Relaxed structures from a DFT study of interstitial C next to interstitial H in SiC (P63mc)

They can include metastable forms and reference structures, such as a clean host or a free molecule. Learned potentials proposed many of the starting structures, and made any amorphous part.

A periodic cell (C201HSi200, charge -1), relaxed in r2SCAN:
402
Lattice="15.3894 0 0 -7.6947 13.3276 0 0 0 20.1543" pbc="T T T"
Si -0.001 0.002 0
Si 9.232 0.001 0
Si 12.309 0.001 0.003
Si -1.541 2.667 0.002
Si 1.537 2.667 -0.001
Si 10.771 2.666 0.001
Si -0.001 5.332 0.001
Si 3.076 5.331 0
Si 12.31 5.331 0
Si -1.54 7.996 -0.001
Si 1.537 7.997 0.002
Si 4.615 7.996 0.002
Si 7.694 7.996 -0.001
Si -0.001 10.662 -0.001
Si 3.076 10.663 0.004
Si 6.155 10.662 0.002
C 3.069 0.003 1.877
C 6.149 0 1.882
C 9.229 0.002 1.887
C 12.306 0.002 1.892
C 15.384 0.002 1.887
C 1.535 2.667 1.888
C 4.611 2.668 1.883
C 7.692 2.668 1.885
C 10.769 2.666 1.889
C 13.846 2.667 1.891
C -0.003 5.332 1.89
C 3.074 5.333 1.889
C 6.151 5.334 1.884
C 9.232 5.332 1.885
C 12.308 5.331 1.89
C -1.542 7.997 1.889
C 1.535 7.998 1.891
C 4.613 7.999 1.89
C 7.691 7.997 1.886
C 10.77 7.996 1.885
C -3.082 10.657 1.878
C -0.004 10.662 1.887
C 3.073 10.665 1.892
C 6.152 10.663 1.888
C 9.23 10.662 1.884
Si -0.004 1.779 2.521
Si 3.074 1.778 2.517
Si 6.15 1.78 2.512
Si 9.229 1.778 2.523
Si 12.307 1.779 2.525
Si -1.543 4.444 2.523
Si 1.536 4.444 2.521
Si 4.613 4.444 2.52
Si 7.69 4.447 2.514
Si 10.769 4.442 2.523
Si -3.081 7.108 2.52
Si -0.003 7.11 2.522
Si 3.074 7.11 2.522
Si 6.152 7.11 2.519
Si 9.231 7.109 2.516
Si -4.621 9.772 2.515
Si -1.543 9.775 2.519
Si 1.535 9.776 2.524
Si 4.612 9.776 2.522
Si 7.691 9.774 2.518
Si -6.162 12.439 2.514
Si -3.092 12.435 2.499
Si -0.005 12.44 2.516
Si 3.07 12.443 2.526
Si 6.151 12.44 2.519
C -0.005 1.778 4.415
C 3.072 1.778 4.411
C 6.147 1.78 4.4
C 9.226 1.779 4.416
C 12.306 1.779 4.419
C -1.543 4.444 4.418
C 1.535 4.445 4.416
C 4.612 4.445 4.414
C 10.767 4.442 4.418
C 7.688 4.454 4.401
C -3.082 7.109 4.415
C -0.004 7.111 4.417
C 3.073 7.112 4.416
C 6.15 7.114 4.412
C 9.229 7.113 4.408
C -4.626 9.771 4.407
C -1.545 9.776 4.414
C 1.533 9.778 4.419
C 4.61 9.779 4.416
C 7.688 9.775 4.41
C -6.169 12.438 4.405
C -3.109 12.427 4.377
C -0.013 12.44 4.406
C 3.066 12.445 4.422
C 6.149 12.44 4.41
Si 12.307 0 5.041
Si 15.382 -0.001 5.035
Si 1.535 2.667 5.04
Si 4.613 2.667 5.041
Si 7.688 2.681 5.027
Si 13.845 2.666 5.044
Si -0.004 5.333 5.041
Si 3.075 5.334 5.041
Si 6.151 5.337 5.039
Si 9.227 5.338 5.035
Si 12.306 5.331 5.043
Si -1.544 7.999 5.041
Si 1.535 8.001 5.042
Si 4.613 8.002 5.04
Si 7.69 8 5.036
Si 10.766 7.998 5.036
Si -3.091 10.662 5.03
Si -0.007 10.669 5.044
Si 3.071 10.669 5.047
Si 6.151 10.665 5.038
Si 9.227 10.662 5.034
Si -4.632 13.324 5.028
Si -1.579 13.315 4.989
Si 9.215 0.004 5.057
Si 10.764 2.663 5.053
C -1.627 13.296 6.834
C 1.534 2.668 6.928
C 4.611 2.669 6.93
C 7.685 2.695 6.895
C 10.768 2.662 6.943
C 13.848 2.667 6.932
C -0.003 5.335 6.928
C 3.074 5.337 6.928
C 6.148 5.344 6.923
C 9.228 5.347 6.914
C 12.308 5.333 6.93
C -1.543 8 6.928
C 1.535 8.004 6.931
C 4.612 8.006 6.926
C 7.691 8.003 6.923
C 10.768 8 6.923
C -3.094 10.657 6.918
C -0.007 10.668 6.936
C 3.072 10.673 6.935
C 6.155 10.663 6.926
C 9.226 10.661 6.922
C -4.645 13.323 6.912
C 4.621 13.323 6.921
C 7.688 13.326 6.921
C 9.186 0.012 6.953
Si 4.582 0.883 7.548
Si 7.538 0.903 7.466
Si -1.56 11.554 7.546
Si 1.527 0.888 7.555
Si 10.784 0.874 7.583
Si 13.854 0.887 7.562
Si -0.003 3.558 7.561
Si 3.075 3.558 7.561
Si 6.153 3.568 7.573
Si 9.226 3.576 7.564
Si 12.307 3.555 7.569
Si -1.543 6.224 7.56
Si 1.536 6.226 7.56
Si 4.614 6.23 7.56
Si 7.69 6.228 7.557
Si 10.768 6.226 7.559
Si -3.085 8.887 7.556
Si -0.004 8.893 7.562
Si 3.076 8.894 7.561
Si 6.155 8.889 7.558
Si 9.23 8.887 7.556
Si -4.627 11.551 7.553
Si 1.529 11.569 7.576
Si 4.62 11.552 7.563
Si 7.693 11.551 7.557
H 9.096 1.554 8.735
C 7.138 1.04 9.224
C 4.504 0.885 9.442
C 9.255 3.662 9.444
C -1.559 11.533 9.447
C 1.525 0.894 9.45
C 10.996 0.876 9.473
C 13.921 0.893 9.456
C 0.005 3.564 9.455
C 3.074 3.566 9.453
C 6.135 3.636 9.461
C 12.323 3.566 9.46
C -1.534 6.229 9.454
C 1.538 6.229 9.455
C 4.605 6.246 9.453
C 7.693 6.247 9.452
C 10.789 6.249 9.453
C -3.078 8.886 9.451
C 0.003 8.897 9.456
C 3.087 8.88 9.457
C 6.161 8.888 9.455
C 9.236 8.889 9.453
C -4.625 11.547 9.451
C 1.575 11.523 9.473
C 4.645 11.541 9.462
C 7.704 11.55 9.455
C 8.552 1.153 9.583
Si 0.026 0 10.081
Si -1.53 2.67 10.076
Si 1.541 2.671 10.073
Si 4.625 2.671 10.06
Si 7.695 2.708 10.084
Si 10.771 2.67 10.077
Si -3.074 5.34 10.074
Si 0.002 5.338 10.075
Si 3.079 5.34 10.073
Si 6.145 5.371 10.076
Si 9.245 5.379 10.071
Si -4.61 8.006 10.076
Si -1.536 8.005 10.074
Si 1.541 8.004 10.077
Si 4.62 8.002 10.079
Si 7.698 8.005 10.077
Si 3.107 10.638 10.086
Si -6.152 10.659 10.077
Si -3.085 10.652 10.073
Si 0.002 10.681 10.079
Si 6.172 10.655 10.082
Si -4.663 13.326 10.075
Si -1.682 13.31 10.065
Si 4.739 13.317 10.097
Si 1.864 13.222 10.203
C -1.533 2.664 11.968
C 1.542 2.666 11.965
C 4.617 2.665 11.958
C 7.684 2.668 11.975
C 10.776 2.663 11.966
C -3.075 5.333 11.966
C 0.003 5.333 11.966
C 3.081 5.333 11.965
C 6.158 5.342 11.969
C 9.236 5.341 11.968
C -4.613 7.999 11.969
C -1.536 7.998 11.966
C 1.544 7.997 11.968
C 4.625 7.996 11.971
C 7.701 7.999 11.97
C -6.149 10.661 11.97
C -3.077 10.66 11.967
C 0.006 10.659 11.967
C 3.101 10.65 11.981
C 6.17 10.658 11.976
C -7.679 13.324 11.974
C -4.617 13.323 11.97
C -1.536 13.32 11.959
C 1.604 13.279 12.046
C 4.655 13.313 11.991
Si 0.006 1.775 12.596
Si 3.083 1.776 12.589
Si 6.157 1.776 12.58
Si 9.235 1.768 12.571
Si 12.318 1.772 12.596
Si -1.537 4.442 12.594
Si 1.543 4.443 12.593
Si 4.623 4.441 12.588
Si 7.694 4.442 12.591
Si 10.771 4.441 12.591
Si -3.075 7.108 12.594
Si 0.004 7.11 12.595
Si 3.084 7.108 12.595
Si 6.163 7.109 12.6
Si 9.238 7.109 12.599
Si -4.612 9.772 12.598
Si -1.535 9.775 12.594
Si 1.549 9.773 12.598
Si 4.633 9.765 12.606
Si 7.705 9.77 12.602
Si -6.146 12.436 12.604
Si -3.073 12.436 12.598
Si 0.014 12.432 12.588
Si 6.181 12.432 12.615
Si 3.127 12.412 12.651
C 0.004 1.775 14.495
C 3.081 1.776 14.49
C 6.157 1.773 14.486
C 9.238 1.774 14.485
C 12.317 1.773 14.496
C -1.536 4.442 14.492
C 1.542 4.442 14.491
C 4.62 4.441 14.489
C 7.699 4.443 14.492
C 10.776 4.441 14.491
C -3.074 7.108 14.492
C 0.004 7.108 14.492
C 3.083 7.108 14.494
C 6.161 7.108 14.497
C 9.238 7.109 14.496
C -4.612 9.772 14.495
C -1.534 9.773 14.492
C 1.547 9.774 14.496
C 4.627 9.769 14.502
C 7.702 9.771 14.499
C -6.149 12.436 14.499
C -3.075 12.437 14.494
C 0.005 12.438 14.49
C 3.104 12.427 14.53
C 6.171 12.434 14.508
Si 0.009 -0.001 15.122
Si 3.083 0 15.114
Si 6.161 0 15.111
Si 9.242 -0.001 15.112
Si -1.536 2.664 15.115
Si 1.543 2.665 15.112
Si 4.622 2.663 15.109
Si 7.699 2.661 15.105
Si 10.773 2.662 15.11
Si -3.076 5.329 15.112
Si 0.003 5.33 15.113
Si 3.082 5.329 15.112
Si 6.16 5.329 15.112
Si 9.236 5.329 15.112
Si -4.613 7.996 15.115
Si -1.536 7.996 15.113
Si 1.543 7.996 15.115
Si 4.623 7.993 15.119
Si 7.7 7.995 15.118
Si -6.15 10.66 15.119
Si -3.074 10.661 15.114
Si 0.005 10.663 15.113
Si 3.089 10.654 15.13
Si 6.165 10.658 15.124
Si 4.633 13.326 15.13
C 0.004 0.001 17.01
C 3.08 0 17.005
C 6.158 -0.001 17.003
C 12.319 0.001 17.017
C -1.537 2.665 17.006
C 1.541 2.666 17.003
C 4.618 2.665 17.001
C 7.696 2.664 17
C 10.774 2.664 17.003
C -3.076 5.33 17.004
C 0.002 5.331 17.004
C 3.079 5.331 17.003
C 6.157 5.33 17.004
C 9.236 5.33 17.004
C -4.615 7.995 17.005
C -1.537 7.996 17.004
C 1.541 7.996 17.006
C 4.619 7.995 17.009
C 7.697 7.995 17.008
C -6.153 10.661 17.008
C -3.075 10.661 17.004
C 0.003 10.661 17.004
C 3.082 10.657 17.016
C 6.159 10.66 17.012
C 1.543 13.326 17.005
Si 1.542 0.89 17.635
Si 4.62 0.889 17.632
Si 7.697 0.888 17.632
Si 10.775 0.888 17.636
Si 13.854 0.89 17.641
Si 0.001 3.554 17.635
Si 3.08 3.554 17.632
Si 6.158 3.552 17.631
Si 9.235 3.552 17.632
Si 12.312 3.553 17.634
Si -1.538 6.219 17.634
Si 1.54 6.219 17.635
Si 4.618 6.218 17.635
Si 7.696 6.217 17.634
Si 10.774 6.218 17.634
Si -3.076 8.884 17.633
Si 0.002 8.885 17.634
Si 3.08 8.882 17.641
Si 6.157 8.883 17.639
Si 9.236 8.884 17.636
Si 4.62 11.55 17.642
Si -4.614 11.551 17.633
Si -1.536 11.551 17.633
Si 1.541 11.55 17.636
Si 7.698 11.551 17.638
C 1.537 0.891 19.528
C 4.616 0.889 19.527
C 7.694 0.889 19.528
C 10.772 0.889 19.532
C 13.85 0.89 19.535
C -0.001 3.555 19.531
C 3.076 3.555 19.528
C 6.155 3.554 19.528
C 9.233 3.554 19.528
C 12.31 3.554 19.531
C -1.54 6.219 19.531
C 1.538 6.22 19.531
C 4.615 6.22 19.53
C 7.694 6.219 19.53
C 10.773 6.219 19.529
C -3.078 8.883 19.527
C -0.001 8.885 19.53
C 3.077 8.884 19.536
C 6.155 8.885 19.533
C 9.233 8.884 19.53
C -1.539 11.55 19.528
C -4.618 11.551 19.528
C 1.538 11.551 19.532
C 4.616 11.551 19.536
C 7.694 11.551 19.532
Si 3.075 0.002 20.148
Si 6.154 0 20.15
Si -3.079 10.66 20.148
Si 4.615 2.667 20.15
Si 7.694 2.666 20.152
Si 6.154 5.331 20.152
Si 9.233 5.33 20.152
Si -4.617 7.995 20.152
Si -6.156 10.662 20.152
